Orthorhombic MnIr2 from first principles

This crystal was modelled from TiIr2 (Cmmm; itself a constructed crystal) by replacing Ti by Mn.

Structure relaxed by r2SCAN in our DFT code. Also run on that structure: PBEsol+SOC (VASP). Relaxed separately: PBEsol (our DFT code).

Computing times, on virtual CPUs of a shared AMD EPYC server
Method | k-points | One run
r2SCAN (our DFT code) | 10×10×10 | 2.4 min on 1 CPU
PBEsol (our DFT code) | 10×10×10 | 1.7 min on 1 CPU
PBEsol+SOC (VASP) | 10×10×10 | not given
OFR2 (VASP) | 10×10×10 | not given
r2SCAN+rVV10 (our DFT code) | 10×10×10 | 46 s on 2 CPUs
PBEsol+DMFT (w2dynamics) | 10×10×10 | not given
One run is the wall time to compute the 6-atom cell from scratch, at fixed geometry with those k-points, plus any analysis of its bands, orbitals and charges, which differs between methods. DMFT's k-points and times are for primitive cells, which can have fewer atoms, and one run covers its bands and all the iterations of its loop.

r2SCAN tends to overstate a metal's moments. The formation energy's elemental references include antiferromagnetic fcc Mn. Bulk MnIr2 was computed with parallel spins. At its relaxed geometry under PBEsol, the lower of two antiparallel starts ends within 15 meV per magnetic atom, so the true order is left open. That test may not hold for r2SCAN, which finds much larger moments.

The crystal is orthorhombic (Cmmm). Its primitive cell in extended XYZ format, in Å:
6
Lattice="1.9151 -5.8081 0 1.9151 5.8081 0 0 0 3.7489" pbc="T T T"
Mn 1.915 -1.865 0
Mn 1.915 1.865 0
Ir 0 0 0
Ir 1.915 0 1.874
Ir 1.915 -3.871 1.874
Ir 1.915 3.871 1.874

Formation energy (eV/atom): r2SCAN gives −0.250, PBEsol gives −0.139
Spin moment per atom (μB): r2SCAN gives 0.92, PBEsol gives 0.62, PBEsol+SOC gives 0.81
Volume per atom (Å³): r2SCAN gives 13.90, PBEsol gives 13.20
Bulk modulus (GPa): PBEsol gives 199

It has no band gap in r2SCAN, and the states at the Fermi level are mainly Ir d and Mn d. LDA in the program VASP disagrees on the spin moment per atom, giving 0.16 μB. The hybrid HISS in our DFT code has no result, as its electronic state failed the program's own checks. Dynamical mean-field theory (PBEsol+DMFT in w2dynamics; U = 6 eV and J = 0.76 eV on Mn d) describes the paramagnet at 600 K. Such results depend on U and J. The paramagnet is a bad metal, in which d electrons of Mn scatter too strongly to form quasiparticles, so it has no mass enhancement. It has unscreened d moments of up to 2.6 μB.

At 0 K, r2SCAN finds no imaginary vibration at the zone centre.